Relaxed surfaces of Ga2MoO6 (Pbcn)

Miller indices refer to the conventional cell with roughly a = 4.5 Å, b = 16.5 Å, c = 5.0 Å. A slab's termination, or an adsorbate's site, needn't be the most stable one. Unless it was free, the lattice is the bulk crystal's, which may come from another functional.

A (131) slab (32 Ga, 16 Mo and 96 O atoms), relaxed in r2SCAN+rVV10 with the first 66 atoms held:
144
Lattice="6.6359 0 0 2.5193 19.3131 0 0 0 27.3967" pbc="T T F"
O 7.178 5.54 11.373
O 6.676 18.472 11.409
O 3.661 11.936 11.453
O 5.055 3.719 11.601
O 4.613 16.526 11.594
O 1.566 10.131 11.655
Mo 5.474 0.51 12.023
Ga 7 3.754 12.038
Mo 3.415 10.167 12.023
Ga 4.941 13.41 12.038
Ga 1.889 7.046 12.082
Ga 6.467 16.703 12.082
O 2.308 3.352 12.213
O 5.265 9.825 12.165
O 8.321 16.19 12.156
O 6.847 1.745 12.346
O 3.354 8.22 12.403
O 6.41 14.585 12.394
Ga 2.156 1.343 12.522
Mo 3.682 4.587 12.536
Ga 5.207 7.708 12.478
Ga 6.733 11 12.522
Mo 8.259 14.243 12.536
Ga 3.149 17.364 12.478
O 3.473 14.279 12.904
O 4.1 1.378 12.959
O 7.061 7.884 12.965
O 4.998 5.938 13.15
O 8.014 12.474 13.106
O 4.496 18.87 13.186
O 2.365 5.766 13.438
O 5.453 12.211 13.545
O 8.438 18.7 13.471
O 6.821 4.011 13.926
O 3.17 10.5 13.851
O 6.258 16.945 13.959
O 4.126 3.841 14.21
O 3.624 16.773 14.247
O 7.245 10.237 14.291
O 2.003 2.02 14.438
O 8.198 14.827 14.432
O 5.15 8.432 14.492
Ga 3.948 2.055 14.875
Ga 5.474 5.347 14.919
Mo 7 8.468 14.86
Ga 1.889 11.711 14.875
Ga 3.415 15.004 14.919
Mo 4.941 18.124 14.86
O 2.213 8.126 15.002
O 5.269 14.491 14.994
O 5.892 1.653 15.05
O 3.795 0.046 15.184
O 6.938 6.521 15.241
O 3.358 12.886 15.232
Ga 2.156 6.009 15.315
Ga 6.733 15.665 15.315
Mo 0.63 2.888 15.374
Ga 3.682 9.301 15.359
Mo 5.207 12.544 15.374
Ga 8.259 18.957 15.359
O 7.057 12.58 15.742
O 4.009 6.185 15.802
O 3.568 18.992 15.796
O 4.962 10.775 15.943
O 1.947 4.239 15.987
O 8.081 17.171 16.024
O 6.732 11.589 7.109
O 1.365 2.899 7.364
O 4.956 15.391 7.919
O 3.053 0.93 8.301
O 6.127 7.495 8.42
O 0.349 0.592 8.509
O 7.226 13.789 8.545
Mo 1.613 1.957 8.729
O 1.626 5.636 8.736
Mo 6.544 12.077 8.695
O 4.714 12.174 8.69
O 5.271 5.102 9.209
O 1.82 11.48 9.231
O 2.744 16.41 9.218
O 4.844 17.854 9.213
O 3.398 3.303 9.256
O 6.481 10.047 9.286
Ga 3.301 5.103 9.366
Ga 3.07 18.318 9.383
Ga 8.039 15.161 9.471
Mo 4.789 15.865 9.521
Mo 6.76 6.268 9.562
Ga 5.171 8.841 9.561
Ga 3.24 12.531 9.739
Ga 5.175 3.025 9.794
Ga 1.584 9.588 9.805
Ga 5.905 19.283 9.903
O 0.412 3.054 9.953
O 3.53 9.573 9.988
O 6.584 16.089 10.039
O 4.38 14.22 10.241
O 4.997 1.172 10.308
O 1.379 7.748 10.295
O 2.183 1.096 10.697
O 5.387 7.413 10.677
O 2.005 13.895 10.711
O 3.233 5.738 11.098
O 6.222 12.219 11.081
O 2.631 18.594 11.128
O 5.992 4.117 16.269
O 2.4 10.493 16.316
O 5.39 16.974 16.298
O 3.921 2.302 16.699
O 6.617 8.816 16.686
O 3.236 15.299 16.719
O 1.106 2.226 17.089
O 7.244 14.963 17.102
O 4.242 8.491 17.155
O 5.691 0.344 17.443
O 2.039 6.622 17.358
O 5.093 13.138 17.409
Ga 2.718 3.429 17.493
Ga 0.929 0.373 17.603
Ga 7.039 13.123 17.592
Ga 5.382 10.181 17.657
Ga 3.452 13.87 17.835
Mo 8.499 16.443 17.835
Mo 3.834 6.846 17.875
Ga 7.219 7.55 17.926
Ga 5.552 4.393 18.014
Ga 5.322 17.608 18.03
O 2.706 0.095 18.141
O 2.142 12.664 18.11
O 3.778 4.857 18.184
O 5.878 6.301 18.178
O 6.803 11.231 18.165
O 3.351 17.609 18.188
Mo 4.49 1.442 18.667
O 3.909 10.537 18.707
Mo 2.079 10.634 18.701
O 6.997 17.076 18.661
O 5.754 2.806 18.888
O 1.397 8.922 18.852
O 2.495 15.216 18.977
O 3.05 2.468 19.096
O 3.666 7.32 19.478
O 4.738 0.499 20.033
O 1.891 11.122 20.287
